Relaxed structures: Fm-3m NaCl(100) on R-3 CaSnO3(0001)

5 cells of NaCl(100) on 3 of CaSnO3(0001), with [001] along [1-210]; the film is strained by +3.0% and −0.9% in the plane and −0.2% along its normal. The learned potential PET-MAD placed the film on the substrate, for up to three pairs of terminations. DFT then relaxed up to 6 Å on each side of the interface, with the rest of the substrate held and the rest of the film rigid, and the same atoms of each slab alone.

The interface (24 Ca, 35 Cl, 35 Na, 72 O and 24 Sn atoms), relaxed in r2SCAN+rVV10:
190
Lattice="5.5036 0 0 -2.7518 14.2987 0 0 0 51.2" pbc="T T F"
Ca 0.001 -0.001 6.597
Ca 2.753 4.766 6.597
Ca 0.001 9.532 6.597
O 3.435 0.041 7.264
O 1.07 1.768 7.267
O 3.751 2.955 7.267
O 0.683 4.807 7.264
O 3.822 6.534 7.267
O 0.999 7.722 7.267
O 3.435 9.573 7.264
O 1.07 11.301 7.267
O -1.753 12.488 7.267
Sn 0.001 3.176 8.289
Sn 2.753 7.942 8.289
Sn 0.001 12.709 8.289
Sn 2.752 1.588 8.503
Sn 0.001 6.354 8.503
Sn 2.752 11.12 8.503
O 4.527 1.83 9.573
O 1.655 3.001 9.575
O -0.673 4.697 9.576
O 1.775 6.596 9.573
O -1.096 7.768 9.575
O 2.079 9.463 9.576
O -0.977 11.362 9.573
O 1.655 12.534 9.575
O -0.673 14.229 9.576
Ca 2.753 4.765 10.524
Ca 0.001 9.531 10.524
Ca -2.75 14.297 10.524
Ca 0 3.178 11.402
Ca 2.752 7.944 11.402
Ca 0 12.71 11.402
O 3.876 0.171 12.339
O 0.962 1.324 12.339
O 3.418 3.271 12.339
O 1.124 4.937 12.339
O 3.713 6.091 12.339
O 0.666 8.037 12.339
O -1.628 9.703 12.339
O 0.962 10.857 12.339
O -2.086 12.804 12.339
Sn 2.752 1.589 13.312
Sn 0 6.355 13.312
Sn 2.752 11.121 13.312
Sn 0 0 13.693
Sn 2.752 4.766 13.693
Sn 0 9.533 13.693
O 1.79 0.264 14.666
O 4.379 1.418 14.666
O 2.086 3.084 14.666
O -0.962 5.031 14.666
O 1.628 6.184 14.666
O -0.666 7.85 14.666
O 1.79 9.797 14.666
O -1.124 10.951 14.666
O 2.086 12.616 14.666
Ca 0 3.178 15.603
Ca 2.752 7.944 15.603
Ca 0 12.71 15.603
Ca 2.752 1.589 16.486
Ca 0 6.355 16.486
Ca 2.752 11.121 16.486
O 0.666 1.683 17.424
O 3.876 3.348 17.424
O 0.962 4.502 17.424
O 3.418 6.449 17.424
O 1.124 8.114 17.424
O 3.713 9.268 17.424
O 0.666 11.215 17.424
O -1.628 12.881 17.424
O 0.962 14.034 17.424
Sn 0 0 18.397
Sn 2.752 4.766 18.397
Sn 0 9.533 18.397
Sn 0 3.178 18.777
Sn 2.752 7.944 18.777
Sn 0 12.71 18.777
O 4.838 1.495 19.751
O 1.79 3.442 19.751
O 4.38 4.596 19.751
O 2.086 6.261 19.751
O -0.962 8.208 19.751
O 1.628 9.362 19.751
O -0.666 11.027 19.751
O 1.79 12.974 19.751
O -1.124 14.128 19.751
Ca 2.747 1.56 20.675
Ca -0.015 6.386 20.708
Ca 2.762 11.123 20.672
Ca 2.716 4.747 21.499
Ca 0.021 9.577 21.588
Ca -2.72 14.27 21.62
O 3.403 0.097 22.428
O 3.412 9.578 22.439
O 1.095 1.829 22.508
O 0.956 7.651 22.482
O 1.168 11.317 22.485
O -1.687 12.407 22.461
O 3.821 6.392 22.608
O 3.663 3.131 22.736
O 0.854 4.803 22.801
Sn 2.744 7.973 23.517
Sn 0.061 12.687 23.568
Sn 0.001 3.132 23.728
Sn 2.735 1.528 23.793
Sn 2.816 11.135 23.797
Sn -0.008 6.383 23.888
O 4.502 1.689 24.748
O 1.777 12.609 24.748
O -0.691 14.186 24.741
O -1.103 7.831 24.764
O 2.104 9.496 24.782
O -0.916 11.277 24.782
Ca 2.67 4.711 24.868
O 1.732 6.737 24.889
O 1.625 2.752 25.025
O -0.598 4.747 25.021
Ca 0.086 9.518 25.616
Ca 0.096 0.028 25.651
Na 2.507 7.694 26.812
Na -0.459 4.892 27.445
Na 1.988 2.213 27.488
Cl 2.277 4.955 27.675
Cl 4.681 1.812 27.879
Cl -0.608 8.048 27.909
Cl 1.543 10.739 27.892
Cl -1.274 13.53 28.011
Na -1.274 10.836 28.196
Na 1.385 13.389 28.281
Cl -0.768 4.942 30.526
Cl 1.891 2.129 30.606
Na 1.979 5 30.622
Na 4.641 2.137 30.661
Na -0.827 7.771 30.669
Cl 1.929 7.796 30.714
Na 1.745 10.549 30.75
Cl -0.997 10.731 30.786
Cl 1.731 13.501 30.83
Na -1.036 13.63 30.802
Na 1.856 2.099 33.491
Cl 4.607 2.099 33.491
Na -0.896 4.959 33.491
Cl 1.856 4.959 33.491
Cl -0.896 7.819 33.491
Na 1.856 7.819 33.491
Na -0.896 10.678 33.491
Cl 1.856 10.678 33.491
Cl -0.896 13.538 33.491
Na 1.856 13.538 33.491
Cl 1.856 2.099 36.262
Na 4.607 2.099 36.262
Cl -0.896 4.959 36.262
Na 1.856 4.959 36.262
Na -0.896 7.819 36.262
Cl 1.856 7.819 36.262
Cl -0.896 10.678 36.262
Na 1.856 10.678 36.262
Na -0.896 13.538 36.262
Cl 1.856 13.538 36.262
Na 1.856 2.099 39.034
Cl 4.607 2.099 39.034
Na -0.896 4.959 39.034
Cl 1.856 4.959 39.034
Cl -0.896 7.819 39.034
Na 1.856 7.819 39.034
Na -0.896 10.678 39.034
Cl 1.856 10.678 39.034
Cl -0.896 13.538 39.034
Na 1.856 13.538 39.034
Cl 1.86 2.098 41.792
Na 4.62 2.107 41.823
Cl -0.892 4.958 41.792
Na 1.868 4.966 41.823
Na -0.884 7.826 41.823
Cl 1.86 7.818 41.792
Cl -0.892 10.678 41.792
Na 1.868 10.686 41.823
Na -0.884 13.546 41.823
Cl 1.86 13.537 41.792
Na 1.86 2.102 44.522
Na -0.891 4.961 44.522
Na 1.86 7.821 44.522
Na -0.891 10.681 44.522
Na 1.86 13.54 44.522
Cl 4.612 2.099 44.627
Cl 1.86 4.959 44.627
Cl -0.892 7.818 44.627
Cl 1.86 10.678 44.627
Cl -0.892 13.538 44.627

The strained slab of Fm-3m NaCl(100) alone (35 Cl and 35 Na atoms), relaxed in r2SCAN+rVV10:
70
Lattice="5.5036 0 0 -2.7518 14.2987 0 0 0 30.24" pbc="T T F"
Cl 4.62 2.103 6.758
Cl 1.868 4.964 6.76
Cl -0.884 7.824 6.761
Cl 1.868 10.68 6.76
Cl -0.884 13.54 6.762
Na 1.868 2.108 6.866
Na -0.884 4.966 6.867
Na 1.868 7.833 6.864
Na -0.884 10.685 6.866
Na 1.869 13.545 6.869
Cl 1.864 2.101 9.587
Na 4.616 2.105 9.552
Cl -0.887 4.958 9.59
Na 1.865 4.961 9.552
Na -0.887 7.824 9.553
Cl 1.863 7.819 9.588
Cl -0.89 10.683 9.59
Na 1.865 10.683 9.554
Na -0.887 13.545 9.552
Cl 1.863 13.543 9.59
Na 1.861 2.098 12.347
Cl 4.613 2.098 12.347
Na -0.89 4.958 12.347
Cl 1.861 4.958 12.347
Cl -0.89 7.818 12.347
Na 1.861 7.818 12.347
Na -0.89 10.677 12.347
Cl 1.861 10.677 12.347
Cl -0.89 13.537 12.347
Na 1.861 13.537 12.347
Cl 1.861 2.098 15.118
Na 4.613 2.098 15.118
Cl -0.89 4.958 15.118
Na 1.861 4.958 15.118
Na -0.89 7.818 15.118
Cl 1.861 7.818 15.118
Cl -0.89 10.677 15.118
Na 1.861 10.677 15.118
Na -0.89 13.537 15.118
Cl 1.861 13.537 15.118
Na 1.861 2.098 17.889
Cl 4.613 2.098 17.889
Na -0.89 4.958 17.889
Cl 1.861 4.958 17.889
Cl -0.89 7.818 17.889
Na 1.861 7.818 17.889
Na -0.89 10.677 17.889
Cl 1.861 10.677 17.889
Cl -0.89 13.537 17.889
Na 1.861 13.537 17.889
Cl 1.866 2.097 20.648
Cl -0.886 4.957 20.648
Cl 1.866 7.817 20.648
Cl -0.886 10.677 20.648
Cl 1.866 13.536 20.648
Na 4.625 2.106 20.679
Na 1.873 4.965 20.679
Na -0.878 7.825 20.679
Na 1.873 10.685 20.679
Na -0.878 13.545 20.679
Na 1.866 2.1 23.378
Na -0.886 4.96 23.378
Na 1.866 7.82 23.378
Na -0.886 10.68 23.378
Na 1.866 13.539 23.378
Cl 4.617 2.098 23.482
Cl 1.866 4.957 23.482
Cl -0.886 7.817 23.482
Cl 1.866 10.677 23.482
Cl -0.886 13.537 23.482
